Relaxed structures: Fm-3m Li2S(110) on I-42d ZnGeAs2(101)

3 cells of Li2S(110) on 2 of ZnGeAs2(101), with [001] along [010]; the film is strained by +4.2% and −0.1% in the plane and −0.7% along its normal. The learned potential PET-MAD placed the film on the substrate, for up to three pairs of terminations. DFT then relaxed up to 6 Å on each side of the interface, with the rest of the substrate held and the rest of the film rigid, and the same atoms of each slab alone.

The interface (40 As, 20 Ge, 54 Li, 27 S and 20 Zn atoms), relaxed in r2SCAN+rVV10:
161
Lattice="5.655 0 0 0 12.5163 0 0 0 56" pbc="T T F"
As 1.782 1.781 6.574
Zn 0.07 0.329 7.091
Zn 0.447 3.404 7.803
As 1.59 5.558 7.939
As 4.089 11.472 8.028
Ge 2.817 0.983 8.629
As 1.464 9.242 9.041
Ge 0.309 7.188 9.137
As 4.263 2.873 9.299
Ge 2.864 4.763 9.88
Ge 5.639 11.012 9.893
As 1.414 0.39 10.56
As 4.168 6.7 10.61
Zn 2.746 8.642 11.109
Zn 0.025 2.287 11.188
As 1.433 4.185 11.797
As 4.24 10.441 11.811
Zn 0 6.064 12.435
Zn 2.828 12.322 12.435
As 4.241 1.691 13.069
As 1.414 7.95 13.069
Ge 2.828 3.574 13.696
Ge 0 9.832 13.696
As 4.238 5.458 14.327
As 1.41 11.716 14.327
Ge 0 1.083 14.957
Ge 2.828 7.342 14.957
As 1.414 2.966 15.585
As 4.241 9.224 15.585
Zn 0 4.851 16.219
Zn 2.828 11.109 16.219
As 4.245 0.477 16.849
As 1.417 6.735 16.849
Zn 2.828 2.361 17.48
Zn 0 8.619 17.48
As 4.241 4.247 18.114
As 1.414 10.505 18.114
Ge 2.828 6.129 18.741
Ge 0 12.387 18.741
As 1.41 1.754 19.372
As 4.238 8.013 19.372
Ge 0 3.638 20.002
Ge 2.828 9.897 20.002
As 1.414 5.521 20.63
As 4.241 11.779 20.63
Zn 2.828 1.148 21.264
Zn 0 7.406 21.264
As 4.245 3.032 21.894
As 1.417 9.29 21.894
Zn 2.828 4.916 22.525
Zn 0 11.174 22.525
As 1.414 0.543 23.159
As 4.241 6.801 23.159
Ge 0 2.426 23.786
Ge 2.828 8.684 23.786
As 1.41 4.309 24.417
As 4.238 10.568 24.417
Ge 0 6.194 25.047
Ge 2.828 12.452 25.047
As 4.241 1.818 25.675
As 1.414 8.076 25.675
Zn 2.832 3.7 26.298
Zn 0.027 9.986 26.274
As 1.412 11.885 26.911
As 4.272 5.555 26.965
Zn 2.83 7.42 27.545
Zn 5.583 1.175 27.658
As 4.2 9.354 28.059
As 1.36 3.098 28.21
Ge 2.846 11.271 28.757
Ge 0.026 5.031 28.906
As 1.484 6.868 29.485
As 4.307 0.496 29.729
Ge 3.119 2.542 29.716
Ge 0.019 8.79 29.886
As 1.209 10.847 30.479
As 4.364 4.253 30.867
Zn 2.941 6.245 31.383
As 4.516 8.099 31.825
Zn 2.749 9.643 31.804
Li 0.539 3.69 33.296
Li 0.608 12.106 33.475
S 1.948 1.658 33.558
Li 3.239 3.705 33.579
S 1.962 5.84 33.569
Li 0.512 7.941 33.695
Li 3.187 12.155 33.793
S 1.936 10.022 33.945
Li 3.232 7.934 33.969
Li 0.558 1.687 35.511
S 4.792 3.745 35.49
Li 3.365 1.704 35.553
Li 0.531 5.791 35.566
Li 3.405 5.774 35.593
S 4.793 12.115 35.557
S 4.802 7.89 35.718
Li 0.472 10.013 35.749
Li 3.434 10.025 35.756
S 1.96 1.674 37.584
Li 0.55 3.733 37.562
Li 3.371 3.735 37.572
S 1.962 5.806 37.583
Li 0.577 7.888 37.637
Li 3.353 7.89 37.634
Li 0.562 12.133 37.59
Li 3.359 12.132 37.595
S 1.96 10.018 37.66
Li 0.538 1.66 39.595
Li 3.386 1.661 39.595
S 4.79 3.747 39.594
Li 0.538 5.832 39.595
Li 3.386 5.833 39.595
S 4.79 7.919 39.594
Li 0.538 10.004 39.595
Li 3.386 10.005 39.595
S 4.79 12.091 39.594
S 1.962 1.66 41.581
Li 0.558 3.747 41.582
Li 3.365 3.746 41.582
S 1.962 5.832 41.581
Li 0.558 7.919 41.582
Li 3.365 7.918 41.582
S 1.962 10.005 41.581
Li 0.558 12.091 41.582
Li 3.365 12.09 41.582
Li 0.538 1.66 43.569
Li 3.386 1.661 43.569
S 4.79 3.747 43.568
Li 0.538 5.832 43.569
Li 3.386 5.833 43.569
S 4.79 7.919 43.568
Li 0.538 10.004 43.569
Li 3.386 10.005 43.569
S 4.79 12.091 43.568
S 1.96 1.661 45.528
Li 0.563 3.746 45.546
Li 3.359 3.747 45.545
S 1.96 5.833 45.528
Li 0.563 7.918 45.546
Li 3.359 7.919 45.545
S 1.96 10.005 45.528
Li 0.563 12.09 45.546
Li 3.359 12.091 45.545
Li 0.546 1.659 47.52
Li 3.363 1.66 47.524
Li 0.546 5.832 47.52
Li 3.363 5.832 47.524
Li 0.546 10.004 47.52
Li 3.363 10.005 47.524
S 4.785 3.747 47.558
S 4.785 7.919 47.558
S 4.785 12.091 47.558
Li 0.708 3.748 49.39
Li 3.204 3.747 49.39
Li 0.708 7.92 49.39
Li 3.204 7.919 49.39
Li 0.708 12.093 49.39
Li 3.204 12.091 49.39
S 1.956 1.66 49.476
S 1.956 5.832 49.476
S 1.956 10.004 49.476

The strained slab of Fm-3m Li2S(110) alone (54 Li and 27 S atoms), relaxed in r2SCAN+rVV10:
81
Lattice="5.655 0 0 0 12.5163 0 0 0 28.8" pbc="T T F"
S 1.959 1.656 6.507
S 1.96 5.83 6.507
S 1.959 10.003 6.51
Li 0.71 3.747 6.59
Li 3.206 3.745 6.59
Li 0.707 7.919 6.588
Li 3.204 7.92 6.595
Li 0.709 12.091 6.595
Li 3.207 12.088 6.588
S 4.788 3.744 8.422
S 4.788 7.917 8.422
S 4.788 12.088 8.424
Li 0.546 1.656 8.459
Li 3.372 1.657 8.457
Li 0.548 5.831 8.458
Li 3.372 5.829 8.457
Li 0.548 10 8.463
Li 3.373 10.007 8.46
Li 0.565 3.744 10.434
Li 3.359 3.743 10.435
Li 0.565 7.916 10.435
Li 3.358 7.915 10.435
Li 0.565 12.089 10.437
Li 3.358 12.088 10.433
S 1.962 1.658 10.452
S 1.962 5.83 10.452
S 1.962 10.003 10.454
Li 0.539 1.657 12.412
Li 3.387 1.658 12.412
S 4.791 3.743 12.411
Li 0.539 5.829 12.412
Li 3.387 5.83 12.412
S 4.791 7.916 12.411
Li 0.539 10.001 12.412
Li 3.387 10.002 12.412
S 4.791 12.088 12.411
S 1.963 1.657 14.398
Li 0.56 3.744 14.399
Li 3.367 3.743 14.399
S 1.963 5.83 14.398
Li 0.56 7.916 14.399
Li 3.367 7.915 14.399
S 1.963 10.002 14.398
Li 0.56 12.088 14.399
Li 3.367 12.087 14.399
Li 0.539 1.657 16.386
Li 3.387 1.658 16.386
S 4.791 3.743 16.385
Li 0.539 5.829 16.386
Li 3.387 5.83 16.386
S 4.791 7.916 16.385
Li 0.539 10.001 16.386
Li 3.387 10.002 16.386
S 4.791 12.088 16.385
S 1.962 1.658 18.345
S 1.962 5.83 18.345
S 1.962 10.002 18.345
Li 0.564 3.743 18.363
Li 3.36 3.744 18.363
Li 0.564 7.915 18.363
Li 3.36 7.916 18.363
Li 0.564 12.087 18.363
Li 3.36 12.088 18.363
Li 0.547 1.656 20.337
Li 3.364 1.657 20.341
Li 0.547 5.829 20.337
Li 3.364 5.829 20.341
Li 0.547 10.001 20.337
Li 3.364 10.002 20.341
S 4.787 3.744 20.375
S 4.787 7.916 20.375
S 4.787 12.088 20.375
Li 0.71 3.745 22.207
Li 3.206 3.744 22.207
Li 0.71 7.918 22.207
Li 3.206 7.916 22.207
Li 0.71 12.09 22.207
Li 3.206 12.088 22.207
S 1.958 1.657 22.293
S 1.958 5.829 22.293
S 1.958 10.001 22.293
